Relaxed surfaces of MnSn2O5 (P-1)

Miller indices refer to the conventional cell with roughly a = 5.3 Å, b = 5.9 Å, c = 7.4 Å, alpha = 108.0°, beta = 91.0°, gamma = 114.5°. A slab's termination, or an adsorbate's site, needn't be the most stable one. Unless it was free, the lattice is the bulk crystal's, which may come from another functional.

A (01-2) slab (6 Mn, 30 O and 12 Sn atoms), relaxed in r2SCAN:
48
Lattice="5.3813 0 0 -0.0384 10.5461 0 0 0 24.6016" pbc="T T F"
O 0.888 9.42 7.316
O 4.37 5.267 7.873
O 3.452 0.284 7.985
Mn 5.216 3.463 8.337
Sn 2.489 8.887 8.294
O 1.934 6.912 8.419
O 0.75 1.699 8.526
Sn 5.23 10.373 8.785
Mn 5.338 6.774 8.879
O 3.306 3.164 9.015
Sn 2.738 5.129 9.011
O 4.297 8.495 8.998
Sn 2.537 1.404 9.491
O 0.899 4.671 9.736
O 1.65 9.951 9.864
O 4.306 0.599 10.54
O 3.744 5.741 10.652
O 1.781 1.714 11.357
O 0.883 6.996 11.394
Sn 0.062 4.96 11.64
Mn 2.618 10.073 11.84
O 4.67 3.146 11.961
O 3.551 8.319 12.05
Sn 0.02 1.243 12.302
Sn 2.692 6.516 12.302
O 1.832 4.712 12.553
O 0.714 9.886 12.644
Mn 2.765 2.959 12.764
Sn 5.322 8.072 12.962
O 3.641 0.772 13.246
O 4.501 6.036 13.209
O 1.639 7.289 13.951
O 1.116 1.887 14.065
O 3.733 3.08 14.74
O 4.485 8.36 14.867
Sn 2.885 1.081 15.113
O 1.086 4.536 15.608
Sn 2.646 7.902 15.593
O 2.078 9.867 15.588
Mn 0.046 6.257 15.72
Sn 0.153 2.657 15.82
O 4.672 0.785 16.078
O 3.451 6.118 16.183
Sn 2.895 4.144 16.311
Mn 0.168 9.567 16.266
O 1.97 2.2 16.62
O 1.014 7.763 16.729
O 4.495 3.609 17.29

A (01-2) slab (6 Mn, 30 O and 12 Sn atoms, net moment 0.1 μB), relaxed in r2SCAN with the first 16 atoms held:
48
Lattice="5.3813 0 0 -0.0384 10.5461 0 0 0 23.9014" pbc="T T F"
O 4.347 0.73 10.605
O 3.726 5.786 10.677
O 1.799 1.761 11.449
O 0.869 7.047 11.498
Sn 0.037 4.914 11.675
Mn 2.642 10.05 11.799
O 3.578 8.308 12.118
O 4.652 3.139 12.152
Sn 0.02 1.243 12.373
Sn 2.692 6.516 12.373
O 1.805 4.723 12.627
O 0.732 9.892 12.593
Mn 2.741 2.982 12.947
Sn 5.346 8.117 13.071
O 4.514 5.985 13.248
O 3.623 0.724 13.297
O 1.086 9.65 7.356
O 1.576 4.287 7.496
O 4.549 5.562 8.037
O 3.611 0.346 8.088
Mn 0.085 3.72 8.283
Sn 2.64 8.976 8.356
O 0.868 1.906 8.684
O 1.953 7.106 8.669
Sn 2.753 5.177 8.849
Sn 0.02 10.512 8.831
O 4.52 8.466 9
O 3.688 3.292 9.134
Mn 0.055 6.763 9.28
Sn 2.701 1.593 9.573
O 0.869 5 9.849
O 1.781 10.068 9.901
O 1.625 7.24 14.021
O 1.15 1.852 14.071
O 4.479 8.368 14.918
O 3.715 2.997 15.133
Sn 2.908 0.956 15.219
Mn 0.011 6.135 15.613
O 2.048 9.739 15.593
Sn 2.65 7.796 15.677
Sn 0.207 2.471 15.756
O 0.883 4.344 16.079
O 4.675 0.669 16.199
O 3.444 6.036 16.165
Mn 0.185 9.436 16.389
O 1.855 1.864 16.715
O 0.977 7.627 16.769
Sn 2.794 4.104 16.943

A (10-1) slab (6 Mn, 30 O and 12 Sn atoms), relaxed in r2SCAN with the first 16 atoms held:
48
Lattice="5.9394 0 0 1.2 7.7621 0 0 0 26.3425" pbc="T T F"
O 2.896 5.284 11.405
Mn 4.364 2.163 11.578
O 6.119 6.348 11.74
Sn 1.135 4.472 11.957
O 2.091 2.596 12.174
Mn 3.846 6.78 12.336
O 5.314 3.66 12.51
O 3.989 0.855 13.242
O 1.223 0.123 13.366
Sn 6.538 7.156 13.688
O 1.193 5.15 13.934
Sn 2.304 1.709 14.09
O 4.616 6.03 14.246
Sn 5.21 4.024 14.491
O 3.385 3.295 14.813
O 0.619 2.562 14.938
O 5.381 2.919 7.115
Mn 0.245 1.024 7.349
O 2.544 4.116 7.586
Sn 3.599 2.403 7.843
O 4.425 0.516 7.96
Mn 6.329 4.447 8.078
O 1.869 1.424 8.234
O 1.5 6.288 8.836
O 4.819 5.627 9.014
Sn 2.972 5.007 9.403
O 3.575 2.952 9.795
Sn 5.876 7.217 9.766
O 1.013 3.744 10.013
Sn 1.681 1.781 10.268
O 5.79 1.036 10.502
O 2.991 0.281 10.658
O 6.441 7.568 15.668
Mn 1.926 4.307 15.88
O 2.5 0.824 15.978
Sn 4.671 6.727 16.184
O 5.642 4.832 16.427
O 2.939 5.809 16.705
Mn 6.082 1.258 16.787
O 1.443 2.966 17.621
O 4.656 2.357 17.898
Sn 2.833 1.485 17.953
O 4.801 7.342 18.118
Sn 5.728 4.134 18.366
O 1.179 0.415 18.615
Sn 2.848 6.187 18.679
O 1.115 5.366 19.175
O 4.109 4.789 19.314
